Relaxed structures: Pm-3m Ca3SnO(100) on P63/mmc BaNiO3(11-20)

2 cells of Ca3SnO(100) on 1 of BaNiO3(11-20), with [001] along [0001]; the film is strained by +1.1% and −0.9% in the plane and +0.2% along its normal. The learned potential PET-MAD placed the film on the substrate, for up to three pairs of terminations. DFT then relaxed up to 6 Å on each side of the interface, with the rest of the substrate held and the rest of the film rigid, and the same atoms of each slab alone.

The interface (16 Ba, 30 Ca, 16 Ni, 58 O and 10 Sn atoms), relaxed in r2SCAN+rVV10:
130
Lattice="4.7635 0 0 0 9.7264 0 0 0 61.44" pbc="T T F"
O 3.559 0.714 6.739
O 1.175 9.013 6.739
Ni 2.368 0.001 7.914
Ni 4.75 0.001 7.915
O 1.179 1.463 7.955
Ba 3.561 2.979 7.984
Ba 1.193 6.75 7.979
O 3.559 8.264 7.953
O 3.561 0.742 9.212
O 1.179 8.983 9.215
O 1.192 4.148 9.314
O 3.573 5.578 9.315
O 3.572 3.42 10.608
Ni 0.001 4.863 10.588
Ni 2.382 4.864 10.589
O 1.192 6.306 10.61
Ba 1.184 1.584 10.729
Ba 3.575 8.141 10.729
O 1.192 4.156 11.842
O 3.574 5.57 11.842
O 3.573 0.721 12.269
O 1.191 9.005 12.269
Ni 0 0 13.518
Ni 2.382 0 13.518
O 1.191 1.442 13.518
Ba 3.573 3.242 13.518
Ba 1.191 6.484 13.518
O 3.573 8.284 13.518
O 3.573 0.721 14.767
O 1.191 9.005 14.767
O 1.191 4.142 15.077
O 3.573 5.584 15.077
Ba 1.191 1.621 16.325
O 3.573 3.421 16.325
Ni 0 4.863 16.325
Ni 2.382 4.863 16.325
O 1.191 6.305 16.325
Ba 3.573 8.105 16.325
O 1.191 4.142 17.574
O 3.573 5.584 17.574
O 3.573 0.721 17.884
O 1.191 9.005 17.884
Ni 0 0 19.133
Ni 2.382 0 19.133
O 1.191 1.442 19.133
Ba 3.573 3.242 19.133
Ba 1.191 6.484 19.133
O 3.573 8.284 19.133
O 3.573 0.721 20.382
O 1.191 9.005 20.382
O 1.191 4.142 20.692
O 3.573 5.584 20.692
Ba 1.191 1.621 21.941
O 3.573 3.421 21.941
Ni 0 4.863 21.941
Ni 2.382 4.863 21.941
O 1.191 6.305 21.941
Ba 3.573 8.105 21.941
O 1.191 4.142 23.19
O 3.573 5.584 23.19
O 3.573 0.708 23.564
O 1.191 9.001 23.559
Ba 3.617 3.271 24.727
Ba 1.206 6.454 24.724
O 1.187 1.444 24.777
O 3.568 8.26 24.794
Ni 2.381 9.718 24.809
Ni 4.761 9.716 24.809
O 3.571 0.716 26.106
O 1.189 8.998 26.102
O 1.41 4.121 26.189
O 3.752 5.589 26.333
Ba 1.214 1.809 27.341
Ba 3.579 7.918 27.389
Ni 2.534 4.874 27.546
Ni 0.148 4.847 27.56
O 1.294 6.373 27.63
O 3.717 3.348 27.686
O 1.399 4.117 28.717
O 3.623 5.653 29.025
Ca 0.894 5.901 30.081
Ca 3.256 3.646 30.18
O 0.484 4.006 31.006
Ca 0.688 3.781 33.03
Ca 0.631 8.922 33.029
Sn 3.004 6.448 33.065
Sn 3.033 1.474 33.259
Ca 3.028 3.961 35.504
Ca 0.634 6.378 35.47
O 0.643 8.803 35.519
Ca 3.023 8.803 35.509
Ca 0.643 1.514 35.569
O 0.642 3.958 35.581
Sn 3.025 1.516 37.919
Ca 0.643 3.947 37.919
Sn 3.025 6.379 37.919
Ca 0.643 8.81 37.919
Ca 0.643 1.516 40.328
O 0.643 3.947 40.328
Ca 3.025 3.947 40.328
Ca 0.643 6.379 40.328
O 0.643 8.81 40.328
Ca 3.025 8.81 40.328
Sn 3.025 1.516 42.736
Ca 0.643 3.947 42.736
Sn 3.025 6.379 42.736
Ca 0.643 8.81 42.736
Ca 0.643 1.516 45.145
O 0.643 3.947 45.145
Ca 3.025 3.947 45.145
Ca 0.643 6.379 45.145
O 0.643 8.81 45.145
Ca 3.025 8.81 45.145
Sn 3.025 1.516 47.554
Ca 0.643 3.947 47.554
Sn 3.025 6.379 47.554
Ca 0.643 8.81 47.554
Ca 0.642 6.379 49.847
O 0.64 8.829 49.908
Ca 3.023 8.827 49.939
O 0.64 3.931 49.989
Ca 3.023 3.935 49.981
Ca 0.641 1.516 50.059
Sn 3.021 6.365 52.168
Ca 0.64 8.533 52.333
Ca 0.641 4.212 52.402
Sn 3.021 1.512 52.483
Ca 0.638 1.267 54.564
Ca 3.014 8.339 54.614
O 0.637 8.877 54.62

The strained slab of Pm-3m Ca3SnO(100) alone (30 Ca, 10 O and 10 Sn atoms), relaxed in r2SCAN+rVV10:
50
Lattice="4.7635 0 0 0 9.7264 0 0 0 38.4" pbc="T T F"
O 0.638 4.015 7.332
Ca 3.02 3.487 7.351
Ca 0.638 6.128 7.432
Sn 3.02 6.407 9.48
Ca 0.64 9.076 9.547
Ca 0.639 3.665 9.604
Sn 3.021 1.49 9.778
Ca 0.64 6.384 11.885
O 0.64 3.964 12.021
Ca 3.022 3.952 11.997
O 0.64 8.801 11.968
Ca 3.022 8.812 11.964
Ca 0.64 1.511 12.085
Sn 3.023 1.518 14.383
Ca 0.642 3.949 14.383
Sn 3.023 6.381 14.383
Ca 0.642 8.812 14.383
Ca 0.642 1.518 16.791
O 0.642 3.949 16.791
Ca 3.023 3.949 16.791
Ca 0.642 6.381 16.791
O 0.642 8.812 16.791
Ca 3.023 8.812 16.791
Sn 3.023 1.518 19.2
Ca 0.642 3.949 19.2
Sn 3.023 6.381 19.2
Ca 0.642 8.812 19.2
Ca 0.642 1.518 21.609
O 0.642 3.949 21.609
Ca 3.023 3.949 21.609
Ca 0.642 6.381 21.609
O 0.642 8.812 21.609
Ca 3.023 8.812 21.609
Sn 3.023 1.518 24.018
Ca 0.642 3.949 24.018
Sn 3.023 6.381 24.018
Ca 0.642 8.812 24.018
Ca 0.64 6.381 26.311
Ca 3.021 3.937 26.445
O 0.639 8.831 26.372
Ca 3.021 8.829 26.402
Ca 0.64 1.518 26.523
O 0.639 3.933 26.453
Sn 3.019 6.367 28.632
Ca 0.638 8.535 28.797
Sn 3.019 1.514 28.947
Ca 0.639 4.214 28.865
Ca 0.636 1.269 31.028
Ca 3.012 8.341 31.078
O 0.635 8.879 31.083
